Relaxed structures from a DFT study of a Ga vacancy near the interface of Al2O3 on GaN(0001)

They can include metastable forms and reference structures, such as a clean host or a free molecule. Learned potentials proposed many of the starting structures, and made any amorphous part.

A periodic cell (Al52Ga74H4N75O79, charge +3), relaxed in r2SCAN:
284
Lattice="11.4785 0 0 -0.4415 11.47 0 -0.3313 -0.3754 23.6772" pbc="T T T"
N 8.752 2.466 0.132
N 2.529 4.014 0.095
N 7.869 5.505 0.059
N 0.805 10.095 0.058
N 6.55 0.182 0.246
N 0.345 1.693 0.219
N 10.961 4.792 0.154
N 4.749 6.273 0.189
N 6.971 8.559 0.167
N 3.911 9.369 0.196
N 1.686 7.07 0.278
N 10.053 7.837 0.316
N 9.167 10.896 0.305
Ga 5.17 1.494 0.668
Ga 2.167 2.203 0.709
Ga 7.362 3.746 0.677
Ga 2.558 10.638 0.736
Ga 10.485 3.014 0.785
Ga 4.317 4.474 0.757
Ga 1.232 5.251 0.817
Ga 9.58 6.01 0.817
Ga 6.56 6.754 0.775
Ga 3.485 7.582 0.826
Ga 0.348 8.367 0.844
Ga 5.677 9.835 0.82
Ga 10.977 11.341 0.807
Ga 8.312 0.739 0.858
Ga 8.691 9.09 0.892
N 5.2 1.455 2.676
N 2.117 2.21 2.704
N 7.409 3.738 2.692
N 4.307 4.5 2.733
N 6.531 6.792 2.747
N 2.564 10.639 2.716
N 8.308 0.697 2.799
N 10.519 2.974 2.753
N 1.233 5.28 2.777
N 9.623 6.025 2.785
N 3.434 7.576 2.781
N 0.362 8.349 2.802
N 8.733 9.096 2.833
N 5.66 9.865 2.769
N 10.971 11.374 2.772
Ga 3.452 0.95 3.332
Ga 5.651 3.232 3.325
Ga 6.522 0.196 3.355
Ga 0.362 1.696 3.37
Ga 8.736 2.495 3.372
Ga 2.552 3.988 3.368
Ga 10.949 4.753 3.398
Ga 7.844 5.508 3.361
Ga 4.763 6.283 3.355
Ga 1.672 7.06 3.408
Ga 10.067 7.812 3.396
Ga 6.959 8.571 3.395
Ga 3.884 9.371 3.356
Ga 0.836 10.129 3.385
Ga 9.192 10.886 3.398
N 6.543 0.193 5.317
N 3.451 0.956 5.319
N 8.753 2.477 5.343
N 5.652 3.251 5.301
N 2.526 3.994 5.348
N 7.853 5.531 5.329
N 4.742 6.306 5.326
N 3.89 9.369 5.33
N 0.352 1.652 5.379
N 10.946 4.74 5.372
N 1.637 7.08 5.404
N 10.082 7.824 5.387
N 6.967 8.586 5.35
N 0.875 10.132 5.38
N 9.215 10.868 5.387
Ga 8.309 0.691 5.943
Ga 5.224 1.475 5.926
Ga 7.416 3.748 5.947
Ga 4.311 4.512 5.919
Ga 6.519 6.796 5.942
Ga 3.428 7.588 5.944
Ga 5.66 9.885 5.939
Ga 2.113 2.204 5.966
Ga 10.517 2.949 5.989
Ga 1.215 5.279 6.001
Ga 9.615 6.02 5.96
Ga 0.343 8.397 5.962
Ga 8.726 9.08 5.968
Ga 2.634 10.662 6
Ga -0.489 11.323 5.957
N 8.324 0.668 7.909
N 5.197 1.473 7.879
N 2.104 2.138 7.941
N 7.422 3.736 7.908
N 4.285 4.537 7.871
N 9.608 6.01 7.926
N 6.501 6.81 7.897
N 3.367 7.675 7.905
N 8.696 9.064 7.932
N 5.615 9.911 7.894
N 10.556 2.88 7.968
N 1.192 5.331 7.99
N 0.253 8.659 8.084
N -0.389 11.011 8.095
Ga 3.781 9.523 8.438
Ga 6.515 0.221 8.536
Ga 3.464 0.842 8.495
Ga 5.622 3.262 8.494
Ga 2.56 3.983 8.539
Ga 4.72 6.337 8.486
Ga 6.893 8.604 8.518
Ga 8.742 2.451 8.556
Ga 10.9 4.728 8.599
Ga 7.807 5.524 8.562
Ga 1.677 7.126 8.633
Ga 9.916 7.758 8.63
Ga 9.068 10.815 8.613
Ga 0.399 1.625 8.684
N 0.188 9.899 8.761
N 0.441 9.957 10.027
N 5.604 3.275 10.417
N 4.728 6.34 10.405
N 6.931 8.668 10.446
N 3.787 9.395 10.403
N 6.459 0.262 10.481
N 3.376 0.929 10.473
N 8.72 2.448 10.489
N 2.574 3.974 10.49
N 7.773 5.539 10.521
N 9.148 10.869 10.526
N 0.326 1.621 10.631
N 10.848 4.741 10.565
N 1.655 7.052 10.579
N 9.986 7.738 10.55
Ga 1.199 5.2 11.02
Ga 7.365 3.723 11.052
Ga 4.35 4.57 11.076
Ga 6.462 6.865 11.088
Ga 3.46 7.61 11.092
Ga 8.694 9.101 11.141
Ga 5.619 9.941 11.06
Ga 11.317 -0.159 11.245
Ga 8.227 0.69 11.204
Ga 5.154 1.555 11.15
Ga 2.113 2.221 11.198
Ga 10.444 2.933 11.171
Ga 9.48 5.979 11.317
Ga 0.231 8.117 11.28
Ga 2.777 10.706 11.26
H 8.278 0.542 12.726
O 1.101 5.001 12.836
O 6.547 7.41 12.832
O 5.231 10.053 12.847
O 4.748 1.917 12.92
O 7.29 3.338 12.856
O 4.766 4.783 12.907
O 3.859 7.55 12.876
O 9.043 8.92 12.929
O -0.156 10.541 12.873
O 1.833 2.423 13.011
O 2.52 10.794 13.047
O 10.382 2.995 13.08
O 9.008 6.108 13.146
O 0.192 7.779 13.141
Al 8.096 7.64 13.7
Al 5.589 3.29 13.756
Al 0.508 3.562 13.807
Al 5.265 8.444 13.824
Al 8.697 2.916 13.904
Al 4.044 6.097 13.898
Al 0.851 6.337 13.966
Al 4.105 10.986 14.012
Al 10.534 9.115 14.096
Al 1.1 11.069 14.262
Al 2.868 2.343 14.483
O 8.659 1.331 14.725
O 2.453 6.177 14.738
O -0.267 5.192 14.842
O 6.944 8.654 14.843
Al 9.354 5.737 14.944
O 5.574 0.515 15.026
O 4.133 3.542 14.977
O 4.244 9.478 14.985
O 3.109 0.648 15.111
O 0.403 0.738 15.068
O 5.069 6.902 15.051
O 9.648 7.629 15.089
O 6.678 2.988 15.209
O 8.969 4.031 15.184
O 0.664 9.557 15.173
O 9.435 10.253 15.156
O 1.4 3.075 15.325
Al 10.14 0.507 15.358
Al 7.061 1.194 15.614
O 7.523 5.974 15.625
Al 7.962 9.66 15.93
Al 6.49 7.344 16.134
Al 7.456 4.243 16.287
Al 4.562 0.855 16.539
Al 2.458 6.519 16.483
Al 0.649 1.991 16.626
O 7.297 11.123 16.566
Al 4.329 3.96 16.708
Al -0.13 5.128 16.662
Al 4.082 9.192 16.681
O 10.357 1.496 16.792
O 0.745 6.626 16.785
O 2.618 8.236 16.806
O 9.736 5.841 16.936
Al 0.951 9.004 16.857
Al 9.595 7.621 17.057
O 7.954 8.288 17.063
O 6.191 1.466 17.229
O 3.822 2.358 17.269
O 5.911 4.536 17.343
O 3.203 5.208 17.386
O 5.329 8.073 17.356
O 10.73 8.933 17.416
O 0.075 3.602 17.489
O 4.006 10.78 17.482
O 8.513 3.835 17.762
Al 9.567 2.468 18.017
Al 7.175 0.375 18.101
O 1.533 1.363 18.06
O 1.535 9.823 18.437
Al 9.058 5.364 18.704
O 8.529 1.198 18.757
Al 3.324 2.324 18.974
O 9.681 7.215 18.984
Al 5.072 7.689 19.075
Al 10.288 9.351 19.106
Al 1.553 -0.033 19.169
Al 5.89 4.645 19.18
O 5.927 10.809 19.27
O -0.616 11.052 19.301
Al 0.327 3.501 19.383
O 2.153 3.672 19.356
O 10.719 4.981 19.418
Al 2.923 5.33 19.379
O 4.642 6.014 19.4
O 1.657 6.648 19.423
O 3.744 8.827 19.431
O 8.695 10.137 19.376
Al 4.114 10.665 19.39
O 10.592 2.222 19.476
O 3.396 0.606 19.602
Al 1.935 8.453 19.646
Al 9.888 0.531 19.701
O 4.825 3.27 19.663
O 7.53 5.207 19.704
Al -0.212 6.682 19.828
O 6.5 8.104 19.949
Al 7.128 9.693 19.886
O 0.098 8.511 20.075
O 1.589 -0.288 21.135
O 0.539 3.648 21.315
O 3.042 5.153 21.306
O 3.982 10.628 21.34
O 9.345 0.647 21.431
O 6.74 2.091 21.365
O 5.803 4.779 21.548
O 2.033 8.64 21.474
O 3.414 2.297 21.56
Al 5.247 2.948 21.553
O 8.97 3.867 21.594
Al 7.602 5.136 21.648
O 10.777 6.32 21.565
Al 3.163 0.465 21.675
O 8.024 6.923 21.74
O 7.255 9.762 21.657
O 4.832 7.645 21.754
O 10.04 9.269 21.773
Al 0.478 9.596 21.772
Al 8.356 2.143 21.914
Al 2.239 3.653 21.87
Al 10.612 4.525 21.945
Al 6.635 8.073 21.896
Al 4.477 5.902 21.998
Al 3.661 9.003 22.009
Al 9.63 7.532 22.16
Al 8.778 10.488 22.154
H 6.26 -0.22 22.901
H -0.011 1.295 22.874
H 1.35 6.722 22.934
N 3.098 0.524 23.664
N 5.268 2.876 23.669

A periodic cell (Al52Ga74H4N75O79, charge +3), relaxed in r2SCAN:
284
Lattice="11.4785 0 0 -0.4415 11.47 0 -0.3313 -0.3754 23.6772" pbc="T T T"
N 8.727 2.472 0.123
N 2.514 4.016 0.092
N 10.943 4.802 0.145
N 7.851 5.51 0.058
N 0.786 10.101 0.058
N 0.325 1.706 0.207
N 4.736 6.275 0.192
N 6.952 8.566 0.173
N 3.89 9.373 0.207
N 6.521 0.182 0.252
N 1.672 7.076 0.28
N 10.036 7.846 0.312
N 9.142 10.904 0.298
Ga 5.142 1.496 0.677
Ga 2.149 2.207 0.705
Ga 7.339 3.752 0.675
Ga 2.534 10.639 0.75
Ga 8.282 0.747 0.847
Ga 10.458 3.026 0.771
Ga 4.301 4.476 0.757
Ga 1.216 5.255 0.809
Ga 9.562 6.021 0.811
Ga 6.546 6.761 0.779
Ga 3.471 7.583 0.832
Ga 0.33 8.373 0.843
Ga 5.654 9.837 0.835
Ga 10.952 11.354 0.79
Ga 8.673 9.098 0.892
N 5.156 1.453 2.689
N 2.095 2.214 2.7
N 10.481 2.998 2.734
N 7.375 3.75 2.692
N 4.29 4.502 2.734
N 2.518 10.633 2.742
N 10.927 11.403 2.749
N 8.262 0.713 2.787
N 1.216 5.285 2.768
N 9.6 6.045 2.779
N 6.518 6.804 2.752
N 3.424 7.576 2.788
N 0.343 8.357 2.801
N 8.713 9.108 2.834
N 5.627 9.867 2.789
Ga 0.327 1.726 3.344
Ga 5.623 3.226 3.333
Ga 6.485 0.202 3.363
Ga 3.409 0.944 3.352
Ga 8.703 2.507 3.362
Ga 2.534 3.991 3.362
Ga 10.925 4.773 3.383
Ga 7.829 5.516 3.364
Ga 4.755 6.28 3.357
Ga 1.66 7.064 3.4
Ga 10.052 7.826 3.401
Ga 6.942 8.582 3.406
Ga 3.85 9.37 3.378
Ga 0.759 10.149 3.383
Ga 9.152 10.912 3.38
N 6.484 0.196 5.326
N 0.307 1.732 5.328
N 8.71 2.496 5.33
N 5.618 3.22 5.313
N 2.517 3.991 5.342
N 7.849 5.541 5.333
N 4.757 6.291 5.328
N 3.378 0.91 5.367
N 10.927 4.783 5.351
N 1.647 7.08 5.39
N 10.086 7.852 5.4
N 6.957 8.608 5.368
N 3.829 9.368 5.374
N 0.706 10.179 5.381
N 9.14 10.916 5.354
Ga 7.38 3.761 5.946
Ga 4.3 4.5 5.923
Ga 3.44 7.555 5.95
Ga 5.622 9.889 5.947
Ga 2.469 10.598 5.949
Ga 11.306 -0.007 5.984
Ga 8.24 0.721 5.952
Ga 5.152 1.446 5.952
Ga 2.067 2.209 5.967
Ga 10.465 3.01 5.967
Ga 1.205 5.276 5.977
Ga 9.609 6.057 5.971
Ga 6.528 6.811 5.951
Ga 0.368 8.398 5.966
Ga 8.735 9.124 5.966
N 8.254 0.702 7.913
N 5.091 1.394 7.914
N 2.005 2.131 7.942
N 10.479 2.995 7.934
N 7.38 3.769 7.907
N 4.287 4.484 7.876
N 9.655 6.108 7.937
N 6.566 6.845 7.905
N 3.465 7.53 7.908
N 8.832 9.177 7.928
N 5.623 9.895 7.908
N 1.205 5.275 7.963
N 0.587 8.59 8.097
N 2.251 10.367 8.09
Ga 0.207 1.577 8.542
Ga 8.701 2.487 8.528
Ga 5.604 3.213 8.507
Ga 2.543 3.945 8.536
Ga 4.814 6.254 8.496
Ga 7.014 8.649 8.519
Ga 9.28 11.007 8.501
Ga 6.492 0.21 8.575
Ga 3.34 0.929 8.624
Ga 10.896 4.77 8.592
Ga 7.86 5.556 8.561
Ga 1.784 6.98 8.624
Ga 10.069 7.873 8.634
Ga 3.954 9.251 8.575
N 1.238 9.655 8.772
N 1.058 9.812 10.048
N 5.623 3.238 10.43
N 4.799 6.303 10.414
N 7.013 8.677 10.445
N 6.477 0.256 10.524
N 3.392 0.916 10.536
N 8.733 2.461 10.464
N 2.602 3.949 10.487
N 7.825 5.537 10.52
N 10.082 7.764 10.549
N 3.904 9.336 10.478
N 9.244 10.887 10.461
N 0.32 1.619 10.573
N 10.881 4.758 10.561
N 1.737 6.997 10.576
Ga 7.381 3.724 11.047
Ga 1.235 5.169 11.032
Ga 10.451 2.959 11.139
Ga 4.381 4.543 11.082
Ga 6.524 6.869 11.081
Ga 3.531 7.558 11.13
Ga 8.781 9.125 11.104
Ga 5.678 9.925 11.112
Ga 8.264 0.697 11.158
Ga 5.141 1.531 11.199
Ga 2.102 2.199 11.177
Ga 2.647 10.61 11.158
Ga 9.527 6.007 11.308
Ga 0.325 8.099 11.27
Ga 11.225 -0.016 11.391
H 8.443 0.531 12.676
O 7.304 3.31 12.849
O 1.135 4.984 12.846
O 6.582 7.407 12.826
O 4.804 4.783 12.906
O 3.891 7.514 12.91
O 9.088 8.937 12.91
O 5.308 10.027 12.893
O -0.139 10.575 12.881
O 4.695 1.967 12.958
O 1.816 2.392 12.987
O 2.541 10.745 13
O 10.4 2.98 13.059
O 9.039 6.12 13.137
O 0.245 7.781 13.136
Al 8.132 7.659 13.68
Al 5.61 3.306 13.764
Al 0.529 3.541 13.803
Al 5.298 8.415 13.84
Al 8.719 2.899 13.892
Al 4.07 6.064 13.928
Al 0.878 6.326 13.97
Al 4.111 10.931 13.989
Al 10.563 9.108 14.105
Al 1.152 11.075 14.265
Al 2.93 2.331 14.41
O 8.671 1.313 14.714
O -0.252 5.184 14.837
O 2.473 6.163 14.755
O 6.974 8.635 14.845
Al 9.365 5.729 14.937
O 5.572 0.494 15.001
O 4.146 3.573 14.973
O 4.251 9.445 14.989
O 3.115 0.627 15.075
O 0.422 0.726 15.073
O 5.103 6.877 15.067
O 9.669 7.627 15.082
O 6.689 2.974 15.208
O 8.981 4.02 15.168
O 0.684 9.554 15.167
O 9.454 10.246 15.158
O 1.445 3.057 15.3
Al 10.159 0.5 15.36
Al 7.064 1.172 15.594
O 7.545 5.958 15.637
Al 7.982 9.649 15.93
Al 6.517 7.331 16.144
Al 7.465 4.23 16.283
Al 4.569 0.839 16.519
Al 2.465 6.513 16.494
Al 0.678 1.993 16.607
O 7.303 11.108 16.556
Al 4.329 3.954 16.709
Al -0.116 5.128 16.655
Al 4.094 9.18 16.687
O 10.376 1.505 16.78
O 0.748 6.636 16.776
O 2.63 8.227 16.821
O 9.75 5.833 16.931
Al 0.961 8.993 16.855
Al 9.612 7.611 17.056
O 7.972 8.279 17.066
O 6.194 1.448 17.208
O 3.827 2.342 17.248
O 5.915 4.524 17.341
O 3.201 5.197 17.397
O 5.346 8.067 17.361
O 10.738 8.929 17.412
O 0.106 3.606 17.478
O 4.006 10.773 17.476
O 8.522 3.829 17.755
Al 9.57 2.459 18.005
Al 7.176 0.363 18.088
O 1.551 1.368 18.062
O 1.535 9.819 18.436
O 8.531 1.188 18.739
Al 9.057 5.358 18.699
Al 3.298 2.308 18.944
O 9.683 7.208 18.978
Al 5.07 7.684 19.076
Al 10.289 9.353 19.099
Al 1.554 -0.038 19.168
Al 5.883 4.638 19.176
O 5.926 10.805 19.264
O -0.618 11.055 19.288
Al 0.325 3.499 19.377
O 2.148 3.665 19.362
O 10.717 4.976 19.417
Al 2.923 5.321 19.382
O 4.639 6.012 19.401
O 1.654 6.644 19.423
O 3.743 8.825 19.429
O 8.694 10.132 19.377
Al 4.113 10.662 19.389
O 10.591 2.22 19.464
O 3.394 0.599 19.602
Al 1.934 8.45 19.646
Al 9.886 0.531 19.696
O 4.805 3.268 19.652
O 7.524 5.203 19.698
Al -0.215 6.679 19.827
Al 7.125 9.689 19.883
O 6.494 8.101 19.955
O 0.093 8.511 20.075
O 1.581 -0.29 21.131
O 0.527 3.646 21.314
O 3.034 5.15 21.307
O 3.975 10.626 21.344
O 9.333 0.652 21.422
O 6.722 2.089 21.354
Al 5.228 2.945 21.542
O 5.792 4.776 21.544
O 2.025 8.639 21.476
O 3.404 2.291 21.568
O 8.956 3.868 21.589
Al 7.59 5.139 21.643
O 10.764 6.323 21.561
Al 3.154 0.462 21.676
O 8.011 6.926 21.741
O 7.242 9.765 21.654
O 4.82 7.646 21.76
O 10.03 9.274 21.77
Al 0.469 9.597 21.77
Al 8.337 2.145 21.906
Al 2.228 3.649 21.866
Al 10.599 4.527 21.936
Al 6.622 8.078 21.899
Al 4.467 5.901 22
Al 3.649 9.004 22.019
Al 8.764 10.492 22.148
Al 9.618 7.538 22.155
H 6.219 -0.226 22.907
H -0.026 1.315 22.862
H 1.341 6.732 22.936
N 3.076 0.52 23.668
N 5.249 2.874 23.671

A periodic cell (Al52Ga74H4N75O79, charge +3), relaxed in r2SCAN:
284
Lattice="11.4785 0 0 -0.4415 11.47 0 -0.3313 -0.3754 23.6772" pbc="T T T"
N 0.794 10.096 0.032
N 8.745 2.464 0.13
N 2.531 4.017 0.077
N 10.955 4.794 0.14
N 7.863 5.503 0.057
N 6.538 0.18 0.242
N 0.338 1.704 0.19
N 4.744 6.274 0.18
N 6.958 8.559 0.161
N 3.902 9.371 0.186
N 1.686 7.067 0.253
N 10.038 7.838 0.303
N 9.148 10.893 0.29
Ga 5.161 1.492 0.673
Ga 2.16 2.208 0.695
Ga 7.36 3.746 0.686
Ga 2.549 10.641 0.722
Ga 10.478 3.019 0.779
Ga 4.312 4.479 0.758
Ga 1.227 5.252 0.803
Ga 9.576 6.011 0.814
Ga 6.554 6.756 0.778
Ga 3.478 7.583 0.821
Ga 0.34 8.359 0.814
Ga 5.666 9.836 0.824
Ga 10.962 11.352 0.773
Ga 8.299 0.739 0.856
Ga 8.679 9.09 0.89
N 5.186 1.456 2.676
N 2.114 2.221 2.679
N 10.505 2.988 2.738
N 7.397 3.743 2.695
N 4.306 4.505 2.729
N 6.53 6.8 2.748
N 2.551 10.643 2.691
N 10.947 11.398 2.721
N 8.289 0.704 2.792
N 1.228 5.28 2.756
N 9.614 6.028 2.773
N 3.434 7.579 2.768
N 0.351 8.335 2.753
N 8.722 9.101 2.823
N 5.645 9.868 2.773
Ga 3.431 0.953 3.328
Ga 0.356 1.711 3.344
Ga 5.64 3.229 3.333
Ga 0.796 10.126 3.313
Ga 6.508 0.198 3.364
Ga 8.729 2.498 3.369
Ga 2.546 3.996 3.36
Ga 10.944 4.764 3.392
Ga 7.842 5.514 3.366
Ga 4.761 6.289 3.357
Ga 1.669 7.062 3.387
Ga 10.062 7.817 3.383
Ga 6.952 8.582 3.405
Ga 3.865 9.374 3.36
Ga 9.183 10.897 3.383
N 0.783 10.122 5.241
N 6.523 0.194 5.332
N 3.413 0.947 5.316
N 0.351 1.697 5.328
N 8.745 2.481 5.339
N 5.639 3.236 5.312
N 2.53 4.014 5.337
N 7.856 5.537 5.335
N 4.752 6.312 5.326
N 3.848 9.379 5.34
N 10.945 4.762 5.366
N 1.651 7.079 5.361
N 10.077 7.831 5.362
N 6.959 8.607 5.365
N 9.201 10.89 5.357
Ga 8.302 0.689 5.945
Ga 5.181 1.453 5.933
Ga 7.41 3.751 5.941
Ga 4.311 4.519 5.919
Ga 6.527 6.809 5.946
Ga 3.425 7.583 5.946
Ga 0.356 8.399 5.936
Ga 5.618 9.886 5.949
Ga 2.489 10.636 5.904
Ga -0.49 11.367 5.915
Ga 2.103 2.231 5.957
Ga 10.514 2.969 5.969
Ga 1.219 5.3 5.991
Ga 9.622 6.047 5.968
Ga 8.741 9.102 5.958
N 8.355 0.643 7.919
N 5.132 1.413 7.9
N 2.092 2.247 7.942
N 7.423 3.746 7.903
N 4.305 4.532 7.875
N 9.659 6.088 7.945
N 6.536 6.83 7.904
N 3.406 7.595 7.92
N 0.428 8.697 7.948
N 8.753 9.096 7.932
N 5.552 9.898 7.919
N 2.201 10.564 7.907
N -0.269 11.165 7.922
N 10.555 2.916 7.955
N 1.203 5.375 7.992
N 0.788 10.155 8.435
Ga 6.523 0.2 8.528
Ga 8.747 2.452 8.519
Ga 5.619 3.237 8.472
Ga 2.559 4.045 8.541
Ga 7.857 5.555 8.542
Ga 4.763 6.317 8.487
Ga 6.946 8.632 8.503
Ga 3.76 9.382 8.52
Ga 3.347 0.924 8.554
Ga 0.398 1.62 8.61
Ga 10.922 4.761 8.583
Ga 1.657 7.192 8.609
Ga 10.106 7.885 8.598
Ga 9.272 10.838 8.551
N 5.623 3.27 10.398
N 4.766 6.346 10.417
N 7.002 8.681 10.444
N 6.488 0.255 10.484
N 3.375 0.945 10.516
N 8.733 2.457 10.458
N 2.596 4.004 10.513
N 7.8 5.54 10.511
N 3.818 9.393 10.469
N 9.252 10.875 10.499
N 0.35 1.638 10.614
N 10.882 4.763 10.568
N 1.668 7.101 10.621
N 10.089 7.774 10.572
Ga 7.378 3.722 11.036
Ga 8.264 0.694 11.149
Ga 5.186 1.559 11.141
Ga 10.447 2.961 11.127
Ga 4.387 4.571 11.065
Ga 1.23 5.21 11.079
Ga 6.506 6.879 11.074
Ga 3.491 7.601 11.125
Ga 8.774 9.119 11.13
Ga 5.677 9.93 11.061
Ga 2.125 2.25 11.217
Ga 9.491 5.975 11.297
Ga 2.862 10.739 11.333
Ga 11.218 0.015 11.422
Ga 0.217 7.888 11.545
H 8.411 0.529 12.67
O 7.291 3.306 12.84
O 6.615 7.416 12.823
O -0.047 10.55 12.834
O 4.794 1.879 12.908
O 4.822 4.746 12.899
O 1.077 5.047 12.896
O 3.939 7.537 12.891
O 9.134 8.939 12.938
O 5.326 10.026 12.864
O 1.818 2.436 13.031
O 10.357 2.942 13.042
O 9.025 6.116 13.139
O 2.603 10.815 13.122
O 0.233 7.737 13.368
Al 8.158 7.666 13.691
Al 5.587 3.251 13.75
Al 0.451 3.565 13.792
Al 5.337 8.404 13.832
Al 8.685 2.873 13.877
Al 4.138 6.067 13.879
Al 4.207 10.908 13.998
Al 0.874 6.273 14.236
Al 10.567 9.095 14.192
Al 1.15 11.155 14.305
Al 2.807 2.389 14.536
O 8.6 1.29 14.704
O 2.594 6.087 14.716
O -0.372 5.031 14.792
Al 9.319 5.684 14.933
O 6.992 8.639 14.851
O 0.333 0.783 14.994
O 4.122 3.521 14.992
O 5.146 6.872 15.045
O 4.297 9.43 14.997
O 5.502 0.512 15.055
O 9.637 7.604 15.109
O 2.995 0.722 15.209
O 6.634 2.962 15.221
O 8.908 3.982 15.173
O 0.678 9.655 15.208
O 9.449 10.241 15.203
Al 10.094 0.512 15.346
O 1.341 3.115 15.341
Al 7.008 1.18 15.624
O 7.554 5.945 15.691
Al 7.963 9.654 15.961
Al 6.524 7.328 16.152
Al 7.431 4.206 16.299
O 0.777 6.522 16.335
Al 2.524 6.505 16.431
Al 4.479 0.859 16.558
Al 0.61 1.97 16.61
Al -0.126 5.027 16.588
O 7.258 11.11 16.564
Al 4.317 3.943 16.724
Al 4.085 9.169 16.694
O 10.309 1.504 16.769
O 2.59 8.223 16.809
Al 0.988 9.121 16.874
O 9.8 5.811 16.955
Al 9.605 7.585 17.051
O 7.971 8.278 17.085
O 6.145 1.45 17.241
O 3.794 2.369 17.334
O 5.898 4.518 17.356
O 3.191 5.204 17.398
O 5.328 8.043 17.355
O 10.792 8.851 17.426
O 0.069 3.575 17.518
O 3.97 10.76 17.474
O 8.507 3.821 17.765
O 1.453 1.276 17.992
Al 9.548 2.447 18.029
Al 7.142 0.366 18.105
O 1.549 9.84 18.458
Al 9.064 5.339 18.708
O 8.508 1.177 18.756
O 9.676 7.204 18.986
Al 3.418 2.354 19.076
Al 5.066 7.671 19.08
Al 10.267 9.306 19.111
Al 1.524 -0.024 19.172
Al 5.902 4.652 19.193
O 1.613 6.636 19.326
O 8.672 10.111 19.337
O 5.898 10.785 19.259
O -0.637 11.006 19.309
Al 0.322 3.471 19.395
O 2.161 3.648 19.364
O 10.708 4.957 19.449
Al 2.904 5.328 19.359
O 4.631 6 19.396
O 3.73 8.803 19.404
Al 4.082 10.649 19.381
O 10.583 2.189 19.477
O 3.382 0.611 19.59
Al 1.922 8.44 19.635
Al 9.87 0.498 19.693
O 4.88 3.267 19.697
O 7.536 5.205 19.707
Al -0.232 6.666 19.84
O 6.497 8.085 19.94
Al 7.11 9.678 19.873
O 0.096 8.491 20.076
O 1.579 -0.288 21.123
O 0.533 3.631 21.311
O 3.018 5.173 21.286
O 3.958 10.616 21.318
O 9.33 0.631 21.419
O 6.74 2.071 21.374
O 3.413 2.302 21.522
O 2.028 8.623 21.456
Al 5.268 2.949 21.595
O 8.961 3.858 21.59
O 5.8 4.786 21.553
O 10.77 6.318 21.569
O 7.236 9.757 21.64
Al 3.153 0.462 21.67
Al 7.6 5.135 21.664
O 8.014 6.92 21.734
O 4.821 7.643 21.737
O 10.019 9.263 21.745
Al 0.468 9.592 21.758
Al 8.356 2.132 21.918
Al 2.234 3.659 21.86
Al 10.604 4.518 21.935
Al 6.624 8.068 21.896
Al 4.464 5.902 21.993
Al 3.649 8.996 22.008
Al 8.757 10.478 22.149
Al 9.616 7.531 22.156
H -0.016 1.321 22.846
H 6.249 -0.221 22.897
H 1.362 6.714 22.909
N 3.093 0.529 23.644
N 5.262 2.875 23.666
